Relaxed surfaces of K3Te4Ti8Sb6 (R-3m)

Miller indices refer to the conventional cell with roughly a = 4.1 Å, c = 115.6 Å. A slab's termination, or an adsorbate's site, needn't be the most stable one. Unless it was free, the lattice is the bulk crystal's, which may come from another functional.

A (0001) slab (3 K, 6 Sb, 4 Te and 8 Ti atoms, net moment 0.2 μB), relaxed in r2SCAN+rVV10:
21
Lattice="4.0689 0 0 -2.0344 3.5238 0 0 0 50.1586" pbc="T T F"
K 0 0 7.793
Te 2.034 1.175 10.214
Ti 0 2.349 11.781
Sb 0 0 13.354
Ti 0 2.349 14.858
Sb 2.034 1.175 16.402
Ti 0 2.349 17.949
Sb 0 0 19.45
Ti 0 2.349 21.025
Te 2.034 1.175 22.589
K 0 0 25.079
Te 0 2.349 27.57
Ti 2.034 1.175 29.133
Sb 0 0 30.708
Ti 2.034 1.175 32.21
Sb 0 2.349 33.757
Ti 2.034 1.175 35.3
Sb 0 0 36.805
Ti 2.034 1.175 38.377
Te 0 2.349 39.944
K 0 0 42.366
